Relaxed surfaces of TiAuAl (P63/mmc)

Miller indices refer to the conventional cell with roughly a = 4.4 Å, c = 5.8 Å. A slab's termination, or an adsorbate's site, needn't be the most stable one. Unless it was free, the lattice is the bulk crystal's, which may come from another functional.

A (11-20) slab (8 Al, 8 Au and 8 Ti atoms), relaxed in r2SCAN:
24
Lattice="5.8442 0 0 0 7.616 0 0 0 21.3216" pbc="T T F"
Al 1.461 2.474 7.207
Al 4.383 5.142 7.207
Ti 0 0 7.423
Ti 2.922 0 7.423
Au 4.383 2.492 7.351
Au 1.461 5.124 7.351
Ti 0 3.808 9.455
Ti 2.922 3.808 9.455
Au 1.461 1.292 9.578
Al 4.383 1.25 9.578
Au 4.383 6.324 9.578
Al 1.461 6.366 9.578
Au 4.383 2.516 11.744
Al 1.461 2.558 11.744
Au 1.461 5.1 11.744
Al 4.383 5.058 11.744
Ti 0 0 11.866
Ti 2.922 0 11.866
Ti 0 3.808 13.9
Ti 2.922 3.808 13.9
Au 1.461 1.316 13.971
Au 4.383 6.3 13.971
Al 4.383 1.333 14.114
Al 1.461 6.283 14.114

A (11-20) slab with H added as an adsorbate (16 Al, 16 Au, 1 H and 16 Ti atoms, net moment 0.5 μB), relaxed in r2SCAN with the first 24 atoms held:
49
Lattice="5.8442 7.616 0 -5.8442 7.616 0 0 0 21.3216" pbc="T T F"
Al 1.461 2.474 5.957
Al -1.461 5.142 5.957
Al 1.461 10.09 5.957
Al -1.461 12.758 5.957
Au -1.461 2.492 6.101
Au 1.461 5.124 6.101
Au -1.461 10.108 6.101
Au 1.461 12.74 6.101
Ti 0 0 6.173
Ti -2.922 7.616 6.173
Ti 0 7.616 6.173
Ti 2.922 7.616 6.173
Ti -2.922 3.808 8.205
Ti 0 3.808 8.205
Ti 2.922 3.808 8.205
Ti 0 11.424 8.205
Au -1.461 6.324 8.328
Au 4.383 6.324 8.328
Al -4.383 6.366 8.328
Al 1.461 6.366 8.328
Au -4.383 8.908 8.328
Al -1.461 8.866 8.328
Au 1.461 8.908 8.328
Al 4.383 8.866 8.328
Au -1.453 2.523 10.489
Al 1.461 2.555 10.489
Al -1.475 5.055 10.495
Au 1.461 5.093 10.496
Au -1.469 10.139 10.489
Al 1.461 10.185 10.495
Al -1.447 12.671 10.495
Au 1.461 12.73 10.507
Ti -2.906 7.622 10.637
Ti -0.001 7.607 10.597
Ti 2.923 7.607 10.597
Ti 5.828 7.622 10.637
Ti -2.924 3.818 12.668
Ti 0.017 3.793 12.667
Ti 2.905 3.793 12.667
Au -1.419 6.27 12.726
Au 4.341 6.27 12.726
Au -4.383 8.84 12.72
Au 1.461 8.931 12.704
Ti 0.002 11.434 12.668
Al -1.364 8.94 12.833
Al 4.286 8.94 12.833
Al -4.383 6.254 12.903
Al 1.461 6.28 12.858
H 1.461 3.002 13.696

A (11-20) slab with H added as an adsorbate (16 Al, 16 Au, 1 H and 16 Ti atoms, net moment 0.2 μB), relaxed in r2SCAN with the first 24 atoms held:
49
Lattice="5.8442 7.616 0 -5.8442 7.616 0 0 0 21.3216" pbc="T T F"
Al 1.461 2.474 5.957
Al -1.461 5.142 5.957
Al 1.461 10.09 5.957
Al -1.461 12.758 5.957
Au -1.461 2.492 6.101
Au 1.461 5.124 6.101
Au -1.461 10.108 6.101
Au 1.461 12.74 6.101
Ti 0 0 6.173
Ti -2.922 7.616 6.173
Ti 0 7.616 6.173
Ti 2.922 7.616 6.173
Ti -2.922 3.808 8.205
Ti 0 3.808 8.205
Ti 2.922 3.808 8.205
Ti 0 11.424 8.205
Au -1.461 6.324 8.328
Au 4.383 6.324 8.328
Al -4.383 6.366 8.328
Al 1.461 6.366 8.328
Au -4.383 8.908 8.328
Al -1.461 8.866 8.328
Au 1.461 8.908 8.328
Al 4.383 8.866 8.328
Au -1.461 2.521 10.493
Al 1.496 2.561 10.496
Al -1.461 5.056 10.496
Au 1.469 5.098 10.494
Au -1.461 10.146 10.494
Al 1.426 10.177 10.496
Al -1.461 12.691 10.5
Au 1.453 12.714 10.494
Ti -5.816 7.628 10.631
Ti -2.916 7.61 10.603
Ti -0.006 7.61 10.603
Ti 2.894 7.628 10.631
Ti 0.011 3.801 12.657
Ti 2.927 3.816 12.667
Au -1.461 6.296 12.714
Au 4.383 6.277 12.744
Au -4.364 8.939 12.721
Au 1.442 8.939 12.721
Ti -0.004 11.432 12.667
Ti 2.911 11.417 12.657
Al 4.383 8.887 12.779
Al -1.461 8.952 12.85
Al -4.355 6.277 12.86
Al 1.433 6.277 12.86
H -1.461 2.875 13.624
